Relaxed surfaces of Hf4ZrN5 (I4/m)

Miller indices refer to the conventional cell with roughly a = 7.2 Å, c = 4.6 Å. A slab's termination, or an adsorbate's site, needn't be the most stable one. Unless it was free, the lattice is the bulk crystal's, which may come from another functional.

A (001) slab (16 Hf, 20 N and 4 Zr atoms), relaxed in r2SCAN:
40
Lattice="7.1798 0 0 0 7.1798 0 0 0 21.7993" pbc="T T F"
N 0 0 7.426
N 2.865 1.4 7.476
N 5.78 2.865 7.476
N 1.4 4.314 7.476
N 4.314 5.78 7.476
Hf 5.029 0.718 7.611
Hf 0.718 2.151 7.611
Zr 3.59 3.59 7.57
Hf 6.462 5.029 7.611
Hf 2.151 6.462 7.611
N 4.977 0.719 9.709
N 0.719 2.203 9.709
N 3.59 3.59 9.688
N 6.461 4.977 9.709
N 2.203 6.461 9.709
Zr 0 0 9.82
Hf 2.852 1.449 9.815
Hf 5.731 2.852 9.815
Hf 1.449 4.328 9.815
Hf 4.328 5.731 9.815
Hf 5.039 0.738 11.984
Hf 0.738 2.141 11.984
Zr 3.59 3.59 11.98
Hf 6.442 5.039 11.984
Hf 2.141 6.442 11.984
N 0 0 12.111
N 2.871 1.387 12.09
N 5.793 2.871 12.09
N 1.387 4.309 12.09
N 4.309 5.793 12.09
Zr 0 0 14.23
Hf 2.872 1.439 14.188
Hf 5.741 2.872 14.188
Hf 1.439 4.308 14.188
Hf 4.308 5.741 14.188
N 4.99 0.724 14.323
N 0.724 2.19 14.323
N 6.455 4.99 14.323
N 2.19 6.455 14.323
N 3.59 3.59 14.373

A (001) slab with H added as an adsorbate (1 H, 16 Hf, 20 N and 4 Zr atoms), relaxed in r2SCAN with the first 20 atoms held:
41
Lattice="7.1798 0 0 0 7.1798 0 0 0 21.7993" pbc="T T F"
N 0 0 6.176
N 2.865 1.4 6.226
N 5.78 2.865 6.226
N 1.4 4.314 6.226
N 4.314 5.78 6.226
Zr 3.59 3.59 6.32
Hf 5.029 0.718 6.361
Hf 0.718 2.151 6.361
Hf 6.462 5.029 6.361
Hf 2.151 6.462 6.361
N 3.59 3.59 8.438
N 4.977 0.719 8.459
N 0.719 2.203 8.459
N 6.461 4.977 8.459
N 2.203 6.461 8.459
Zr 0 0 8.57
Hf 2.852 1.449 8.565
Hf 5.731 2.852 8.565
Hf 1.449 4.328 8.565
Hf 4.328 5.731 8.565
Hf 5.05 0.758 10.735
Hf 0.706 2.154 10.739
Zr 3.612 3.582 10.729
Hf 6.432 5.008 10.742
Hf 2.14 6.445 10.734
N 2.863 1.396 10.847
N 5.791 2.867 10.843
N 1.394 4.302 10.846
N 4.316 5.8 10.843
N 7.172 7.173 10.869
Hf 2.868 1.432 12.939
Hf 1.437 4.316 12.939
Hf 4.307 5.743 12.935
Zr 0.008 -0.001 12.98
N 4.993 0.717 13.024
N 0.744 2.189 13.026
N 6.448 4.999 13.039
N 3.58 3.585 13.091
N 2.191 6.456 13.084
Hf 5.74 2.871 13.177
H 5.819 2.791 15.074

A (001) slab with H added as an adsorbate (1 H, 16 Hf, 20 N and 4 Zr atoms), relaxed in r2SCAN with the first 20 atoms held:
41
Lattice="7.1798 0 0 0 7.1798 0 0 0 21.7993" pbc="T T F"
N 0 0 6.176
N 2.865 1.4 6.226
N 5.78 2.865 6.226
N 1.4 4.314 6.226
N 4.314 5.78 6.226
Zr 3.59 3.59 6.32
Hf 5.029 0.718 6.361
Hf 0.718 2.151 6.361
Hf 6.462 5.029 6.361
Hf 2.151 6.462 6.361
N 3.59 3.59 8.438
N 4.977 0.719 8.459
N 0.719 2.203 8.459
N 6.461 4.977 8.459
N 2.203 6.461 8.459
Zr 0 0 8.57
Hf 2.852 1.449 8.565
Hf 5.731 2.852 8.565
Hf 1.449 4.328 8.565
Hf 4.328 5.731 8.565
Hf 5.061 0.722 10.732
Hf 0.722 2.119 10.732
Zr 3.59 3.59 10.734
Hf 6.458 5.061 10.732
Hf 2.119 6.458 10.732
N 2.874 1.383 10.848
N 5.796 2.874 10.848
N 1.383 4.306 10.848
N 4.306 5.796 10.848
N 0 0 10.879
Hf 2.874 1.444 12.938
Hf 5.736 2.874 12.938
Hf 1.444 4.306 12.938
Hf 4.306 5.736 12.938
N 4.988 0.721 13.03
N 0.721 2.192 13.03
N 6.459 4.988 13.03
N 2.192 6.459 13.03
N 3.59 3.59 13.145
Zr 0 0 13.196
H 0 0 15.137

A (001) slab with OH added as an adsorbate (1 H, 16 Hf, 20 N, 1 O and 4 Zr atoms), relaxed in r2SCAN with the first 20 atoms held:
42
Lattice="7.1798 0 0 0 7.1798 0 0 0 21.7993" pbc="T T F"
N 0 0 6.176
N 2.865 1.4 6.226
N 5.78 2.865 6.226
N 1.4 4.314 6.226
N 4.314 5.78 6.226
Zr 3.59 3.59 6.32
Hf 5.029 0.718 6.361
Hf 0.718 2.151 6.361
Hf 6.462 5.029 6.361
Hf 2.151 6.462 6.361
N 3.59 3.59 8.438
N 4.977 0.719 8.459
N 0.719 2.203 8.459
N 6.461 4.977 8.459
N 2.203 6.461 8.459
Zr 0 0 8.57
Hf 2.852 1.449 8.565
Hf 5.731 2.852 8.565
Hf 1.449 4.328 8.565
Hf 4.328 5.731 8.565
Hf 5.054 0.76 10.724
Hf 0.706 2.153 10.73
Zr 3.615 3.584 10.717
Hf 6.438 5.004 10.733
Hf 2.144 6.444 10.734
N 2.867 1.398 10.843
N 1.398 4.3 10.84
N 4.324 5.799 10.839
N 5.789 2.866 10.882
N 7.173 7.171 10.861
Hf 2.867 1.427 12.925
Hf 1.442 4.317 12.923
Hf 4.305 5.743 12.921
N 4.995 0.714 13.014
N 0.744 2.19 13.027
N 6.451 4.999 13.026
Zr 0.017 7.173 12.961
N 3.583 3.582 13.084
N 2.196 6.454 13.094
Hf 5.751 2.867 13.261
O 5.816 2.812 15.227
H 5.321 2.967 16.027

A (001) slab with OH added as an adsorbate (1 H, 16 Hf, 20 N, 1 O and 4 Zr atoms), relaxed in r2SCAN with the first 20 atoms held:
42
Lattice="7.1798 0 0 0 7.1798 0 0 0 21.7993" pbc="T T F"
N 0 0 6.176
N 2.865 1.4 6.226
N 5.78 2.865 6.226
N 1.4 4.314 6.226
N 4.314 5.78 6.226
Zr 3.59 3.59 6.32
Hf 5.029 0.718 6.361
Hf 0.718 2.151 6.361
Hf 6.462 5.029 6.361
Hf 2.151 6.462 6.361
N 3.59 3.59 8.438
N 4.977 0.719 8.459
N 0.719 2.203 8.459
N 6.461 4.977 8.459
N 2.203 6.461 8.459
Zr 0 0 8.57
Hf 2.852 1.449 8.565
Hf 5.731 2.852 8.565
Hf 1.449 4.328 8.565
Hf 4.328 5.731 8.565
Hf 5.062 0.722 10.72
Hf 0.722 2.118 10.719
Zr 3.59 3.59 10.735
Hf 6.458 5.062 10.72
Hf 2.118 6.457 10.719
N 2.874 1.381 10.844
N 5.799 2.873 10.844
N 1.381 4.306 10.843
N 4.307 5.799 10.843
N 0 0 10.935
Hf 2.877 1.446 12.924
Hf 5.735 2.877 12.923
Hf 1.446 4.303 12.923
Hf 4.303 5.734 12.923
N 4.989 0.721 13.018
N 0.721 2.191 13.018
N 6.46 4.989 13.018
N 2.191 6.46 13.019
N 3.59 3.59 13.163
Zr 0.002 -0.001 13.291
O 7.175 0.001 15.262
H 7.022 0.006 16.202

A (001) slab (16 Hf, 20 N and 4 Zr atoms), relaxed in RPBE:
40
Lattice="7.2518 0 0 0 7.2518 0 0 0 21.8667" pbc="T T F"
N 3.626 3.626 7.405
N 5.045 0.731 7.459
N 0.731 2.207 7.459
N 6.521 5.045 7.459
N 2.207 6.521 7.459
Zr 0 0 7.594
Hf 2.9 1.454 7.621
Hf 5.798 2.9 7.621
Hf 1.454 4.351 7.621
Hf 4.351 5.798 7.621
N 0 0 9.733
N 2.897 1.407 9.743
N 5.845 2.897 9.743
N 1.407 4.355 9.743
N 4.355 5.845 9.743
Hf 5.085 0.742 9.833
Hf 0.742 2.166 9.833
Zr 3.626 3.626 9.835
Hf 6.51 5.085 9.833
Hf 2.166 6.51 9.833
Zr 0 0 12.032
Hf 2.884 1.459 12.033
Hf 5.792 2.884 12.033
Hf 1.459 4.368 12.033
Hf 4.368 5.792 12.033
N 5.033 0.729 12.124
N 0.729 2.219 12.124
N 3.626 3.626 12.133
N 6.523 5.033 12.124
N 2.219 6.523 12.124
Hf 5.08 0.725 14.246
Hf 0.725 2.172 14.246
Hf 6.526 5.08 14.246
Hf 2.172 6.526 14.246
Zr 3.626 3.626 14.273
N 2.895 1.419 14.407
N 5.833 2.895 14.407
N 1.419 4.357 14.407
N 4.357 5.833 14.407
N 0 0 14.461

A (001) slab with H added as an adsorbate (1 H, 16 Hf, 20 N and 4 Zr atoms), relaxed in RPBE with the first 20 atoms held:
41
Lattice="7.2518 0 0 0 7.2518 0 0 0 21.8667" pbc="T T F"
N 5.045 0.731 6.209
N 0.731 2.207 6.209
N 3.626 3.626 6.155
N 6.521 5.045 6.209
N 2.207 6.521 6.209
Zr 0 0 6.344
Hf 2.9 1.454 6.371
Hf 5.798 2.9 6.371
Hf 1.454 4.351 6.371
Hf 4.351 5.798 6.371
N 0 0 8.483
N 2.897 1.407 8.493
N 5.845 2.897 8.493
N 1.407 4.355 8.493
N 4.355 5.845 8.493
Hf 5.085 0.742 8.583
Hf 0.742 2.166 8.583
Zr 3.626 3.626 8.585
Hf 6.51 5.085 8.583
Hf 2.166 6.51 8.583
Hf 2.874 1.431 10.801
Hf 5.79 2.889 10.795
Hf 1.474 4.389 10.797
Hf 4.334 5.805 10.8
Zr 0.025 7.243 10.789
N 5.043 0.724 10.879
N 0.733 2.224 10.876
N 3.62 3.62 10.889
N 6.517 5.043 10.879
N 2.215 6.522 10.875
Hf 5.078 0.733 13.005
Hf 0.725 2.175 13.001
Zr 3.632 3.626 13.032
Hf 6.521 5.074 13.004
N 2.889 1.428 13.124
N 1.419 4.348 13.113
N 4.377 5.835 13.114
N 5.835 2.895 13.164
N 7.24 7.249 13.174
Hf 2.171 6.525 13.255
H 2.237 6.458 15.166

A (001) slab with H added as an adsorbate (1 H, 16 Hf, 20 N and 4 Zr atoms), relaxed in RPBE with the first 20 atoms held:
41
Lattice="7.2518 0 0 0 7.2518 0 0 0 21.8667" pbc="T T F"
N 5.045 0.731 6.209
N 0.731 2.207 6.209
N 3.626 3.626 6.155
N 6.521 5.045 6.209
N 2.207 6.521 6.209
Zr 0 0 6.344
Hf 2.9 1.454 6.371
Hf 5.798 2.9 6.371
Hf 1.454 4.351 6.371
Hf 4.351 5.798 6.371
N 0 0 8.483
N 2.897 1.407 8.493
N 5.845 2.897 8.493
N 1.407 4.355 8.493
N 4.355 5.845 8.493
Hf 5.085 0.742 8.583
Hf 0.742 2.166 8.583
Zr 3.626 3.626 8.585
Hf 6.51 5.085 8.583
Hf 2.166 6.51 8.583
Zr 0 0 10.794
Hf 2.902 1.485 10.794
Hf 5.767 2.902 10.794
Hf 1.485 4.35 10.794
Hf 4.35 5.767 10.794
N 5.032 0.724 10.881
N 0.724 2.219 10.881
N 3.626 3.626 10.898
N 6.528 5.032 10.881
N 2.219 6.528 10.881
Hf 5.084 0.725 13.006
Hf 0.725 2.168 13.006
Hf 6.527 5.084 13.006
Hf 2.168 6.527 13.006
N 2.897 1.411 13.117
N 5.84 2.897 13.117
N 1.411 4.355 13.117
N 4.355 5.84 13.117
N 0 0 13.223
Zr 3.626 3.626 13.257
H 3.626 3.626 15.205

A (001) slab with OH added as an adsorbate (1 H, 16 Hf, 20 N, 1 O and 4 Zr atoms), relaxed in RPBE with the first 20 atoms held:
42
Lattice="7.2518 0 0 0 7.2518 0 0 0 21.8667" pbc="T T F"
N 5.045 0.731 6.209
N 0.731 2.207 6.209
N 3.626 3.626 6.155
N 6.521 5.045 6.209
N 2.207 6.521 6.209
Zr 0 0 6.344
Hf 2.9 1.454 6.371
Hf 5.798 2.9 6.371
Hf 1.454 4.351 6.371
Hf 4.351 5.798 6.371
N 0 0 8.483
N 2.897 1.407 8.493
N 5.845 2.897 8.493
N 1.407 4.355 8.493
N 4.355 5.845 8.493
Hf 5.085 0.742 8.583
Hf 0.742 2.166 8.583
Zr 3.626 3.626 8.585
Hf 6.51 5.085 8.583
Hf 2.166 6.51 8.583
Hf 2.878 1.43 10.79
Hf 5.792 2.888 10.793
Hf 1.478 4.39 10.785
Hf 4.335 5.804 10.789
Zr 0.026 7.243 10.78
N 5.045 0.719 10.874
N 0.74 2.224 10.873
N 3.618 3.618 10.884
N 6.521 5.046 10.875
N 2.214 6.522 10.916
Hf 5.084 0.739 12.991
Hf 0.724 2.179 12.988
Zr 3.645 3.619 13.017
Hf 6.517 5.066 12.99
N 2.892 1.43 13.105
N 1.422 4.346 13.097
N 4.378 5.837 13.114
N 5.841 2.894 13.178
N 7.245 7.245 13.171
Hf 2.183 6.52 13.339
O 2.267 6.47 15.345
H 1.601 6.625 16.025

A (001) slab with OH added as an adsorbate (1 H, 16 Hf, 20 N, 1 O and 4 Zr atoms), relaxed in RPBE with the first 20 atoms held:
42
Lattice="7.2518 0 0 0 7.2518 0 0 0 21.8667" pbc="T T F"
N 5.045 0.731 6.209
N 0.731 2.207 6.209
N 3.626 3.626 6.155
N 6.521 5.045 6.209
N 2.207 6.521 6.209
Zr 0 0 6.344
Hf 2.9 1.454 6.371
Hf 5.798 2.9 6.371
Hf 1.454 4.351 6.371
Hf 4.351 5.798 6.371
N 0 0 8.483
N 2.897 1.407 8.493
N 5.845 2.897 8.493
N 1.407 4.355 8.493
N 4.355 5.845 8.493
Hf 5.085 0.742 8.583
Hf 0.742 2.166 8.583
Zr 3.626 3.626 8.585
Hf 6.51 5.085 8.583
Hf 2.166 6.51 8.583
Zr 0 0 10.793
Hf 2.901 1.485 10.778
Hf 5.767 2.901 10.778
Hf 1.485 4.351 10.779
Hf 4.351 5.767 10.778
N 5.029 0.724 10.877
N 0.724 2.223 10.877
N 6.529 5.028 10.877
N 2.224 6.528 10.877
N 3.626 3.626 10.963
Hf 5.09 0.721 12.988
Hf 0.721 2.163 12.988
Hf 6.531 5.09 12.989
Hf 2.163 6.531 12.988
N 2.9 1.412 13.101
N 5.839 2.9 13.103
N 1.412 4.352 13.103
N 4.353 5.84 13.101
N 0.001 0 13.241
Zr 3.628 3.625 13.358
O 3.625 3.626 15.35
H 3.366 3.677 16.274

A (310) slab (16 Hf, 20 N and 4 Zr atoms), relaxed in RPBE:
40
Lattice="4.5778 0 0 2.2889 11.4662 0 0 0 21.9603" pbc="T T F"
N 0 0.001 7.451
N 2.289 2.259 7.506
N 4.578 4.586 7.484
N 2.289 6.92 7.499
N 4.578 9.175 7.525
Hf 4.578 6.867 7.635
Hf 2.289 0.01 7.669
Hf 4.578 2.289 7.659
Zr 2.289 4.589 7.653
Hf 2.289 9.185 7.675
N 4.578 6.895 9.728
N 4.578 2.342 9.796
N 2.289 4.567 9.838
N 2.289 9.135 9.785
N 4.578 11.463 9.787
Zr 4.578 0.006 9.867
Hf 2.289 2.29 9.877
Hf 4.578 4.602 9.852
Hf 2.289 6.859 9.883
Hf 4.578 9.175 9.905
Hf 2.289 0.021 12.077
N 2.289 2.313 12.123
Hf 4.578 2.277 12.108
Hf 2.289 4.589 12.084
Zr 4.578 6.873 12.094
Hf 2.289 9.171 12.055
N 4.578 4.538 12.164
N 2.289 6.883 12.173
N 4.578 9.211 12.175
N 2.289 11.45 12.232
Hf 4.578 0.012 14.326
Zr 2.289 2.291 14.307
Hf 4.578 4.591 14.301
Hf 2.289 6.869 14.292
Hf 4.578 9.161 14.286
N 2.289 9.171 14.436
N 4.578 2.294 14.476
N 2.289 4.62 14.455
N 4.578 6.879 14.51
N 4.578 11.426 14.461

A (310) slab with H added as an adsorbate (1 H, 32 Hf, 40 N and 8 Zr atoms), relaxed in RPBE with the first 40 atoms held:
81
Lattice="9.1556 0 0 2.2889 11.4662 0 0 0 21.9603" pbc="T T F"
N 0 0.001 6.201
N 4.578 0.001 6.201
N 4.578 4.586 6.234
N 9.156 4.586 6.234
N 2.289 6.92 6.249
N 6.867 6.92 6.249
N 2.289 2.259 6.256
N 6.867 2.259 6.256
N 4.578 9.175 6.275
N 9.156 9.175 6.275
Hf 2.289 0.01 6.419
Hf 6.867 0.01 6.419
Hf 4.578 2.289 6.409
Hf 9.156 2.289 6.409
Zr 2.289 4.589 6.403
Zr 6.867 4.589 6.403
Hf 4.578 6.867 6.385
Hf 9.156 6.867 6.385
Hf 2.289 9.185 6.425
Hf 6.867 9.185 6.425
N 4.578 2.342 8.546
N 9.156 2.342 8.546
N 4.578 6.895 8.478
N 9.156 6.895 8.478
N 2.289 9.135 8.535
N 6.867 9.135 8.535
N 4.578 11.463 8.537
N 9.156 11.463 8.537
Zr 4.578 0.006 8.617
Zr 9.156 0.006 8.617
Hf 2.289 2.29 8.627
Hf 6.867 2.29 8.627
N 2.289 4.567 8.588
Hf 4.578 4.602 8.602
N 6.867 4.567 8.588
Hf 9.156 4.602 8.602
Hf 2.289 6.859 8.633
Hf 6.867 6.859 8.633
Hf 4.578 9.175 8.655
Hf 9.156 9.175 8.655
Hf 2.29 0.023 10.828
Hf 6.866 0.024 10.828
Hf 2.325 4.588 10.835
Hf 6.831 4.587 10.835
Zr 4.577 6.845 10.839
Zr 9.156 6.866 10.84
Hf 2.291 9.168 10.806
Hf 6.866 9.168 10.802
N 2.292 2.314 10.876
Hf 4.578 2.311 10.859
N 6.864 2.313 10.876
Hf 9.155 2.285 10.857
N 4.578 4.538 10.918
N 9.156 4.539 10.918
N 2.291 6.88 10.922
N 6.864 6.879 10.924
N 4.578 9.202 10.917
N 9.156 9.212 10.915
N 2.288 11.451 10.97
N 6.867 11.461 10.975
Hf 9.157 4.587 13.043
Hf 2.283 6.87 13.043
Hf 6.871 6.87 13.043
Hf 4.577 9.162 13.025
Hf 9.155 9.158 13.027
Hf 4.577 0.006 13.066
Hf 9.157 0.014 13.068
Zr 2.287 2.29 13.061
Zr 6.87 2.291 13.061
N 4.579 2.27 13.179
N 9.156 2.295 13.233
N 2.282 4.624 13.16
N 6.875 4.622 13.159
N 4.577 6.89 13.23
N 2.29 9.173 13.185
N 6.866 9.168 13.184
N 4.58 11.429 13.212
N 9.154 11.424 13.208
Hf 4.578 4.598 13.301
N 9.156 6.876 13.26
H 4.577 4.503 15.218

A (310) slab with H added as an adsorbate (1 H, 32 Hf, 40 N and 8 Zr atoms), relaxed in RPBE with the first 40 atoms held:
81
Lattice="9.1556 0 0 2.2889 11.4662 0 0 0 21.9603" pbc="T T F"
N 0 0.001 6.201
N 4.578 0.001 6.201
N 4.578 4.586 6.234
N 9.156 4.586 6.234
N 2.289 6.92 6.249
N 6.867 6.92 6.249
N 2.289 2.259 6.256
N 6.867 2.259 6.256
N 4.578 9.175 6.275
N 9.156 9.175 6.275
Hf 2.289 0.01 6.419
Hf 6.867 0.01 6.419
Hf 4.578 2.289 6.409
Hf 9.156 2.289 6.409
Zr 2.289 4.589 6.403
Zr 6.867 4.589 6.403
Hf 4.578 6.867 6.385
Hf 9.156 6.867 6.385
Hf 2.289 9.185 6.425
Hf 6.867 9.185 6.425
N 4.578 2.342 8.546
N 9.156 2.342 8.546
N 4.578 6.895 8.478
N 9.156 6.895 8.478
N 2.289 9.135 8.535
N 6.867 9.135 8.535
N 4.578 11.463 8.537
N 9.156 11.463 8.537
Zr 4.578 0.006 8.617
Zr 9.156 0.006 8.617
Hf 2.289 2.29 8.627
Hf 6.867 2.29 8.627
N 2.289 4.567 8.588
Hf 4.578 4.602 8.602
N 6.867 4.567 8.588
Hf 9.156 4.602 8.602
Hf 2.289 6.859 8.633
Hf 6.867 6.859 8.633
Hf 4.578 9.175 8.655
Hf 9.156 9.175 8.655
Hf 2.289 0.042 10.823
Hf 6.866 0.027 10.827
Hf 4.555 2.28 10.848
Hf 9.177 2.281 10.849
Hf 2.288 4.564 10.826
Hf 6.867 4.581 10.832
Zr 4.576 6.872 10.846
Zr 9.157 6.871 10.847
Hf 2.292 9.173 10.806
Hf 6.865 9.17 10.808
N 2.289 2.306 10.899
N 6.867 2.309 10.874
N 4.574 4.534 10.918
N 9.16 4.535 10.917
N 2.288 6.873 10.915
N 6.867 6.88 10.911
N 4.578 9.223 10.914
N 9.156 9.216 10.914
N 2.291 11.457 10.982
N 6.863 11.455 10.98
Zr 6.867 2.296 13.047
Hf 2.289 6.875 13.031
Hf 6.865 6.869 13.036
Hf 4.577 9.152 13.023
Hf 9.155 9.157 13.028
Hf 4.582 0.01 13.077
Hf 9.151 0.011 13.079
Hf 4.583 4.593 13.054
Hf 9.152 4.593 13.053
N 4.58 2.288 13.18
N 9.153 2.291 13.179
N 2.288 4.629 13.159
N 6.867 4.619 13.206
N 2.291 9.176 13.186
N 6.865 9.171 13.188
N 4.578 11.428 13.171
N 9.156 11.429 13.208
Zr 2.289 2.298 13.298
N 4.576 6.874 13.265
N 9.158 6.879 13.263
H 2.289 2.3 15.249

A (310) slab with OH added as an adsorbate (1 H, 32 Hf, 40 N, 1 O and 8 Zr atoms), relaxed in RPBE with the first 40 atoms held:
82
Lattice="9.1556 0 0 2.2889 11.4662 0 0 0 21.9603" pbc="T T F"
N 0 0.001 6.201
N 4.578 0.001 6.201
N 4.578 4.586 6.234
N 9.156 4.586 6.234
N 2.289 6.92 6.249
N 6.867 6.92 6.249
N 2.289 2.259 6.256
N 6.867 2.259 6.256
N 4.578 9.175 6.275
N 9.156 9.175 6.275
Hf 2.289 0.01 6.419
Hf 6.867 0.01 6.419
Hf 4.578 2.289 6.409
Hf 9.156 2.289 6.409
Zr 2.289 4.589 6.403
Zr 6.867 4.589 6.403
Hf 4.578 6.867 6.385
Hf 9.156 6.867 6.385
Hf 2.289 9.185 6.425
Hf 6.867 9.185 6.425
N 4.578 2.342 8.546
N 9.156 2.342 8.546
N 4.578 6.895 8.478
N 9.156 6.895 8.478
N 2.289 9.135 8.535
N 6.867 9.135 8.535
N 4.578 11.463 8.537
N 9.156 11.463 8.537
Zr 4.578 0.006 8.617
Zr 9.156 0.006 8.617
Hf 2.289 2.29 8.627
Hf 6.867 2.29 8.627
N 2.289 4.567 8.588
Hf 4.578 4.602 8.602
N 6.867 4.567 8.588
Hf 9.156 4.602 8.602
Hf 2.289 6.859 8.633
Hf 6.867 6.859 8.633
Hf 4.578 9.175 8.655
Hf 9.156 9.175 8.655
Hf 2.254 0.017 10.829
Hf 6.903 0.02 10.833
Hf 9.154 2.244 10.847
Hf 2.287 4.589 10.828
Hf 6.87 4.59 10.836
Zr 4.576 6.867 10.845
Zr 9.159 6.871 10.837
Hf 2.29 9.214 10.811
Hf 6.867 9.179 10.802
N 2.285 2.305 10.879
Hf 4.579 2.278 10.854
N 6.871 2.307 10.874
N 4.578 4.535 10.896
N 9.158 4.521 10.911
N 2.289 6.9 10.918
N 6.867 6.89 10.907
N 4.577 9.21 10.921
N 9.158 9.212 10.922
N 2.289 11.459 11.023
N 6.866 11.454 10.977
Zr 6.853 2.306 13.05
Hf 4.58 4.594 13.04
Hf 9.156 4.6 13.037
Hf 2.291 6.867 13.032
Hf 6.865 6.866 13.03
Hf 4.582 9.155 13.029
Hf 9.151 9.154 13.027
Hf 4.577 0.013 13.065
Zr 2.306 2.305 13.051
N 2.291 9.155 13.141
N 4.578 2.289 13.239
N 9.157 2.312 13.162
N 2.286 4.62 13.202
N 6.871 4.624 13.209
N 6.868 9.175 13.189
N 4.588 11.431 13.16
N 9.148 11.431 13.169
N 4.577 6.882 13.264
N 9.158 6.884 13.259
Hf 0.004 0.013 13.395
O 0.039 0.005 15.403
H 10.839 11.314 16.101

A (310) slab with OH added as an adsorbate (1 H, 32 Hf, 40 N, 1 O and 8 Zr atoms), relaxed in RPBE with the first 40 atoms held:
82
Lattice="9.1556 0 0 2.2889 11.4662 0 0 0 21.9603" pbc="T T F"
N 0 0.001 6.201
N 4.578 0.001 6.201
N 4.578 4.586 6.234
N 9.156 4.586 6.234
N 2.289 6.92 6.249
N 6.867 6.92 6.249
N 2.289 2.259 6.256
N 6.867 2.259 6.256
N 4.578 9.175 6.275
N 9.156 9.175 6.275
Hf 2.289 0.01 6.419
Hf 6.867 0.01 6.419
Hf 4.578 2.289 6.409
Hf 9.156 2.289 6.409
Zr 2.289 4.589 6.403
Zr 6.867 4.589 6.403
Hf 4.578 6.867 6.385
Hf 9.156 6.867 6.385
Hf 2.289 9.185 6.425
Hf 6.867 9.185 6.425
N 4.578 2.342 8.546
N 9.156 2.342 8.546
N 4.578 6.895 8.478
N 9.156 6.895 8.478
N 2.289 9.135 8.535
N 6.867 9.135 8.535
N 4.578 11.463 8.537
N 9.156 11.463 8.537
Zr 4.578 0.006 8.617
Zr 9.156 0.006 8.617
Hf 2.289 2.29 8.627
Hf 6.867 2.29 8.627
N 2.289 4.567 8.588
Hf 4.578 4.602 8.602
N 6.867 4.567 8.588
Hf 9.156 4.602 8.602
Hf 2.289 6.859 8.633
Hf 6.867 6.859 8.633
Hf 4.578 9.175 8.655
Hf 9.156 9.175 8.655
Hf 2.29 0.042 10.814
Hf 6.867 0.028 10.826
Hf 4.556 2.281 10.837
Hf 9.176 2.282 10.842
Hf 2.289 4.563 10.817
Hf 6.868 4.581 10.83
Zr 4.574 6.876 10.848
Zr 9.159 6.875 10.85
Hf 2.293 9.169 10.805
Hf 6.865 9.166 10.808
N 6.867 2.309 10.879
N 4.571 4.536 10.915
N 9.163 4.537 10.913
N 2.288 6.867 10.916
N 6.867 6.878 10.905
N 4.579 9.228 10.915
N 9.156 9.218 10.909
N 2.291 2.303 10.953
N 2.294 11.458 10.979
N 6.861 11.458 10.975
Zr 6.867 2.298 13.045
Hf 4.592 4.603 13.043
Hf 9.145 4.603 13.041
Hf 2.289 6.877 13.031
Hf 6.867 6.872 13.033
Hf 4.579 9.146 13.021
Hf 9.154 9.154 13.025
Hf 4.588 0.003 13.066
Hf 9.147 0.004 13.067
N 2.288 4.624 13.144
N 4.576 2.289 13.167
N 9.161 2.291 13.177
N 6.866 4.62 13.212
N 2.292 9.174 13.19
N 6.864 9.173 13.192
N 4.579 11.431 13.15
N 9.156 11.428 13.21
N 4.576 6.876 13.27
N 9.159 6.879 13.269
Zr 2.292 2.299 13.403
O 2.33 2.302 15.426
H 1.668 2.385 16.122

A (001) slab with CO added as an adsorbate (1 C, 16 Hf, 20 N, 1 O and 4 Zr atoms), relaxed in RPBE with the first 20 atoms held:
42
Lattice="7.2518 0 0 0 7.2518 0 0 0 21.8667" pbc="T T F"
N 5.045 0.731 6.209
N 0.731 2.207 6.209
N 3.626 3.626 6.155
N 6.521 5.045 6.209
N 2.207 6.521 6.209
Zr 0 0 6.344
Hf 2.9 1.454 6.371
Hf 5.798 2.9 6.371
Hf 1.454 4.351 6.371
Hf 4.351 5.798 6.371
N 0 0 8.483
N 2.897 1.407 8.493
N 5.845 2.897 8.493
N 1.407 4.355 8.493
N 4.355 5.845 8.493
Hf 5.085 0.742 8.583
Hf 0.742 2.166 8.583
Zr 3.626 3.626 8.585
Hf 6.51 5.085 8.583
Hf 2.166 6.51 8.583
Hf 2.877 1.435 10.814
Hf 5.789 2.891 10.782
Hf 1.473 4.388 10.824
Hf 4.334 5.803 10.818
N 2.215 6.528 10.834
Zr 0.026 7.24 10.805
N 5.044 0.729 10.884
N 0.728 2.218 10.878
N 3.627 3.62 10.893
N 6.516 5.039 10.881
Hf 5.075 0.725 13.014
Hf 0.729 2.172 13.008
Zr 3.617 3.629 13.043
Hf 6.523 5.08 13.011
N 2.899 1.462 13.128
N 1.401 4.311 13.128
N 4.403 5.825 13.121
N 7.204 0.011 13.172
N 5.828 2.892 13.152
Hf 2.172 6.513 13.16
C 2.218 6.427 15.409
O 2.252 6.364 16.576

A (001) slab with CO added as an adsorbate (1 C, 16 Hf, 20 N, 1 O and 4 Zr atoms), relaxed in RPBE with the first 20 atoms held:
42
Lattice="7.2518 0 0 0 7.2518 0 0 0 21.8667" pbc="T T F"
N 5.045 0.731 6.209
N 0.731 2.207 6.209
N 3.626 3.626 6.155
N 6.521 5.045 6.209
N 2.207 6.521 6.209
Zr 0 0 6.344
Hf 2.9 1.454 6.371
Hf 5.798 2.9 6.371
Hf 1.454 4.351 6.371
Hf 4.351 5.798 6.371
N 0 0 8.483
N 2.897 1.407 8.493
N 5.845 2.897 8.493
N 1.407 4.355 8.493
N 4.355 5.845 8.493
Hf 5.085 0.742 8.583
Hf 0.742 2.166 8.583
Zr 3.626 3.626 8.585
Hf 6.51 5.085 8.583
Hf 2.166 6.51 8.583
Zr 0 0 10.776
Hf 2.905 1.484 10.814
Hf 5.768 2.905 10.814
Hf 1.484 4.347 10.814
Hf 4.347 5.768 10.814
N 5.043 0.725 10.882
N 0.725 2.209 10.882
N 3.626 3.626 10.858
N 6.527 5.043 10.882
N 2.209 6.527 10.882
Hf 5.075 0.733 13.013
Hf 0.733 2.177 13.013
Hf 6.519 5.075 13.013
Hf 2.177 6.519 13.013
N 2.884 1.376 13.123
N 5.876 2.884 13.123
N 1.377 4.368 13.123
N 4.368 5.875 13.123
N 0 0 13.199
Zr 3.626 3.626 13.191
C 3.629 3.624 15.48
O 3.631 3.623 16.648
